Relaxed structures from a DFT study of HfCpN adsorbed on Hf/N-terminated HfN(100)

They can include metastable forms and reference structures, such as a clean host or a free molecule. Learned potentials proposed many of the starting structures, and made any amorphous part.

A slab (C5H5Hf41N41), relaxed in rev-vdW-DF2 with the first 40 atoms held:
92
Lattice="10.1277 0 0 0 10.1277 0 0 0 25" pbc="T T F"
N 0.01 0 6
Hf 5.074 0 6
N 3.048 1.013 6
Hf 8.112 1.013 6
Hf 1.023 2.026 6
N 6.087 2.026 6
Hf 4.061 3.038 6
N 9.125 3.038 6
N 2.035 4.051 6
Hf 7.099 4.051 6
Hf 0.01 5.064 6
N 5.074 5.064 6
Hf 3.048 6.077 6
N 8.112 6.077 6
N 1.023 7.089 6
Hf 6.087 7.089 6
N 4.061 8.102 6
Hf 9.125 8.102 6
Hf 2.035 9.115 6
N 7.099 9.115 6
Hf 0.01 0 8.265
N 5.074 0 8.265
Hf 3.048 1.013 8.265
N 8.112 1.013 8.265
N 1.023 2.026 8.265
Hf 6.087 2.026 8.265
N 4.061 3.038 8.265
Hf 9.125 3.038 8.265
Hf 2.035 4.051 8.265
N 7.099 4.051 8.265
N 0.01 5.064 8.265
Hf 5.074 5.064 8.265
N 3.048 6.077 8.265
Hf 8.112 6.077 8.265
Hf 1.023 7.089 8.265
N 6.087 7.089 8.265
Hf 4.061 8.102 8.265
N 9.125 8.102 8.265
N 2.035 9.115 8.265
Hf 7.099 9.115 8.265
N 3.045 1.008 10.545
Hf 8.126 1.029 10.524
Hf 1.012 2.051 10.53
Hf 4.05 3.048 10.53
Hf 7.136 4.073 10.518
Hf 3.024 6.072 10.528
Hf 6.112 7.075 10.509
Hf 9.126 8.063 10.522
Hf 2.021 9.099 10.526
Hf 5.074 10.126 10.506
N 6.086 2.034 10.559
N 9.127 3.047 10.568
N 2.023 4.058 10.565
Hf -0.001 5.071 10.612
N 5.079 5.064 10.553
N 8.116 6.076 10.582
N 1.015 7.084 10.568
N 4.071 8.098 10.559
N 7.103 9.117 10.563
N 0.01 10.122 10.563
Hf 0.014 0.004 12.707
Hf 3.05 0.994 12.695
Hf 6.067 2.019 12.702
Hf 5.067 5.061 12.689
Hf 4.071 8.113 12.7
Hf 7.096 9.143 12.702
N 1.033 2.009 12.818
N 4.089 3.028 12.843
Hf 9.094 2.963 12.805
Hf 2.106 4.011 12.773
N 7.068 4.034 12.758
N 0.03 5.053 12.839
N 3.071 6.09 12.815
N 6.06 7.106 12.803
Hf 1.069 7.16 12.805
N 9.116 8.138 12.76
N 5.073 10.122 12.841
N 8.104 1 12.862
N 2.039 9.13 12.868
Hf 8.044 6.115 13.093
H 3.13 3.505 14.973
Hf 10.118 5.078 14.986
N 8.393 5.938 15.003
C 2.302 3.925 15.557
H 2.998 6.028 15.944
H 1.03 2.115 15.964
C 1.269 3.152 16.18
C 2.307 5.22 16.169
C 0.658 3.96 17.164
C 1.299 5.236 17.156
H 9.955 3.668 17.802
H 1.04 6.083 17.788

A slab (C5H5Hf41N41), relaxed in rev-vdW-DF2 with the first 40 atoms held:
92
Lattice="10.1277 0 0 0 10.1277 0 0 0 25" pbc="T T F"
N 0.01 0 6
Hf 5.074 0 6
N 3.048 1.013 6
Hf 8.112 1.013 6
Hf 1.023 2.026 6
N 6.087 2.026 6
Hf 4.061 3.038 6
N 9.125 3.038 6
N 2.035 4.051 6
Hf 7.099 4.051 6
Hf 0.01 5.064 6
N 5.074 5.064 6
Hf 3.048 6.077 6
N 8.112 6.077 6
N 1.023 7.089 6
Hf 6.087 7.089 6
N 4.061 8.102 6
Hf 9.125 8.102 6
Hf 2.035 9.115 6
N 7.099 9.115 6
Hf 0.01 0 8.265
N 5.074 0 8.265
Hf 3.048 1.013 8.265
N 8.112 1.013 8.265
N 1.023 2.026 8.265
Hf 6.087 2.026 8.265
N 4.061 3.038 8.265
Hf 9.125 3.038 8.265
Hf 2.035 4.051 8.265
N 7.099 4.051 8.265
N 0.01 5.064 8.265
Hf 5.074 5.064 8.265
N 3.048 6.077 8.265
Hf 8.112 6.077 8.265
Hf 1.023 7.089 8.265
N 6.087 7.089 8.265
Hf 4.061 8.102 8.265
N 9.125 8.102 8.265
N 2.035 9.115 8.265
Hf 7.099 9.115 8.265
Hf 5.114 0 10.522
Hf 0.998 2.014 10.53
Hf 4.078 3.024 10.526
N 2.041 4.048 10.545
Hf 7.105 4.026 10.529
Hf 0.001 5.052 10.53
Hf 3.051 6.077 10.506
Hf 6.102 7.114 10.509
Hf 9.103 8.139 10.518
Hf 2.02 9.128 10.524
N 0.001 0.002 10.568
N 3.054 1.012 10.563
Hf 8.105 1.001 10.612
N 6.092 2.018 10.569
N 9.118 3.025 10.565
N 5.079 5.073 10.559
N 8.112 6.082 10.553
N 1.015 7.088 10.559
N 4.059 8.106 10.563
N 7.1 9.119 10.582
Hf 3.045 1.016 12.707
Hf 2.055 4.052 12.695
Hf 5.064 5.073 12.7
Hf 8.116 6.069 12.69
Hf 1.03 7.069 12.702
Hf 4.033 8.098 12.702
N 8.124 1.032 12.839
N 1.04 2.035 12.817
Hf 6.018 2.071 12.806
Hf 9.166 3.108 12.773
N 7.086 4.073 12.815
N 0.021 5.091 12.843
N 3.054 6.075 12.841
N 6.07 7.062 12.803
N 9.142 8.07 12.758
Hf 0.086 10.095 12.804
N 5.039 10.119 12.76
N 4.047 3.041 12.868
N 2.049 9.106 12.862
Hf 7.061 9.046 13.093
Hf 8.104 0.989 14.986
H 9.682 4.125 14.975
N 7.236 9.396 15.003
C 9.27 3.294 15.558
H 0.956 2.017 15.932
H 7.173 3.989 15.978
C 10.049 2.256 16.165
C 7.983 3.295 16.187
C 9.254 1.638 17.154
C 7.978 2.28 17.167
H 9.553 0.802 17.781
H 7.14 2.018 17.808

A slab (C5H5Hf41N41), relaxed in rev-vdW-DF2 with the first 40 atoms held:
92
Lattice="10.1277 0 0 0 10.1277 0 0 0 25" pbc="T T F"
N 0.01 0 6
Hf 5.074 0 6
N 3.048 1.013 6
Hf 8.112 1.013 6
Hf 1.023 2.026 6
N 6.087 2.026 6
Hf 4.061 3.038 6
N 9.125 3.038 6
N 2.035 4.051 6
Hf 7.099 4.051 6
Hf 0.01 5.064 6
N 5.074 5.064 6
Hf 3.048 6.077 6
N 8.112 6.077 6
N 1.023 7.089 6
Hf 6.087 7.089 6
N 4.061 8.102 6
Hf 9.125 8.102 6
Hf 2.035 9.115 6
N 7.099 9.115 6
Hf 0.01 0 8.265
N 5.074 0 8.265
Hf 3.048 1.013 8.265
N 8.112 1.013 8.265
N 1.023 2.026 8.265
Hf 6.087 2.026 8.265
N 4.061 3.038 8.265
Hf 9.125 3.038 8.265
Hf 2.035 4.051 8.265
N 7.099 4.051 8.265
N 0.01 5.064 8.265
Hf 5.074 5.064 8.265
N 3.048 6.077 8.265
Hf 8.112 6.077 8.265
Hf 1.023 7.089 8.265
N 6.087 7.089 8.265
Hf 4.061 8.102 8.265
N 9.125 8.102 8.265
N 2.035 9.115 8.265
Hf 7.099 9.115 8.265
Hf 5.057 0.014 10.526
Hf 8.138 1.024 10.53
Hf 4.021 3.038 10.522
Hf 7.115 4.038 10.524
Hf 0.032 5.027 10.519
Hf 3.034 6.051 10.509
Hf 6.085 7.089 10.506
Hf 9.134 8.114 10.53
Hf 2.03 9.14 10.529
N 7.095 9.118 10.545
N 0.017 0.013 10.565
N 3.043 1.021 10.568
Hf 1.03 2.037 10.612
N 6.081 2.026 10.563
N 9.134 3.036 10.568
N 2.035 4.047 10.582
N 5.076 5.06 10.563
N 8.12 6.078 10.559
N 1.023 7.085 10.553
N 4.056 8.093 10.559
Hf 6.091 2.022 12.707
Hf 5.102 5.068 12.702
Hf 8.106 6.096 12.702
Hf 1.019 7.097 12.69
Hf 4.072 8.093 12.7
Hf 7.081 9.114 12.695
Hf 3.118 0.967 12.806
N 8.095 1.004 12.818
N 1.012 2.006 12.839
N 4.097 3.047 12.76
Hf 9.05 3.07 12.805
N 10.121 5.096 12.758
N 3.065 6.104 12.803
N 6.081 7.09 12.841
N 9.115 8.075 12.843
N 2.049 9.093 12.814
Hf 10.097 10.058 12.773
N 7.087 4.059 12.862
N 5.089 10.125 12.868
Hf 2.074 4.12 13.093
Hf 1.037 2.046 14.986
N 1.898 3.77 15.003
H 9.547 9.058 14.975
C 9.984 9.877 15.559
H 1.95 9.145 15.926
H 8.199 1.05 15.984
C 9.235 0.794 16.191
C 1.155 9.847 16.161
C 1.198 0.726 17.15
C 10.06 1.387 17.171
H 2.054 0.968 17.775
H 9.787 2.22 17.814

A slab (C5H5Hf41N41), relaxed in rev-vdW-DF2 with the first 40 atoms held:
92
Lattice="10.1277 0 0 0 10.1277 0 0 0 25" pbc="T T F"
N 0.01 0 6
Hf 5.074 0 6
N 3.048 1.013 6
Hf 8.112 1.013 6
Hf 1.023 2.026 6
N 6.087 2.026 6
Hf 4.061 3.038 6
N 9.125 3.038 6
N 2.035 4.051 6
Hf 7.099 4.051 6
Hf 0.01 5.064 6
N 5.074 5.064 6
Hf 3.048 6.077 6
N 8.112 6.077 6
N 1.023 7.089 6
Hf 6.087 7.089 6
N 4.061 8.102 6
Hf 9.125 8.102 6
Hf 2.035 9.115 6
N 7.099 9.115 6
Hf 0.01 0 8.265
N 5.074 0 8.265
Hf 3.048 1.013 8.265
N 8.112 1.013 8.265
N 1.023 2.026 8.265
Hf 6.087 2.026 8.265
N 4.061 3.038 8.265
Hf 9.125 3.038 8.265
Hf 2.035 4.051 8.265
N 7.099 4.051 8.265
N 0.01 5.064 8.265
Hf 5.074 5.064 8.265
N 3.048 6.077 8.265
Hf 8.112 6.077 8.265
Hf 1.023 7.089 8.265
N 6.087 7.089 8.265
Hf 4.061 8.102 8.265
N 9.125 8.102 8.265
N 2.035 9.115 8.265
Hf 7.099 9.115 8.265
Hf 8.112 1.011 10.507
Hf 1.036 2.041 10.524
N 6.083 2.021 10.545
Hf 4.05 3.064 10.53
Hf 7.088 4.06 10.529
Hf 0.047 5.086 10.518
Hf 6.062 7.084 10.528
Hf 9.15 8.088 10.509
Hf 2.036 9.075 10.522
Hf 5.06 10.111 10.526
N 0.014 0.002 10.562
N 3.048 1.007 10.563
N 9.124 3.046 10.559
N 2.037 4.06 10.568
N 5.061 5.071 10.566
Hf 3.037 6.084 10.612
N 8.117 6.076 10.553
N 1.026 7.089 10.582
N 4.053 8.097 10.568
N 7.109 9.11 10.559
Hf 0.006 0.028 12.702
Hf 3.052 1.017 12.707
Hf 6.088 2.006 12.694
Hf 9.105 3.031 12.702
Hf 8.104 6.073 12.69
Hf 7.109 9.126 12.7
N 8.111 1.007 12.842
N 4.07 3.021 12.818
Hf 2.004 3.976 12.805
N 7.126 4.041 12.843
Hf 5.143 5.022 12.773
N 10.106 5.047 12.758
N 3.067 6.066 12.839
N 6.109 7.102 12.814
N 9.098 8.119 12.803
Hf 4.107 8.172 12.806
N 2.026 9.15 12.76
N 5.077 0.015 12.867
N 1.014 2.012 12.862
Hf 0.954 7.127 13.093
H 6.128 4.443 14.976
Hf 3.028 6.093 14.986
N 1.304 6.953 15.003
C 5.317 4.894 15.56
H 6.076 6.98 15.912
H 3.995 3.127 16
C 4.264 4.161 16.199
C 5.364 6.195 16.154
C 4.36 6.258 17.144
C 3.685 5 17.176
H 2.849 4.742 17.823
H 4.13 7.121 17.764
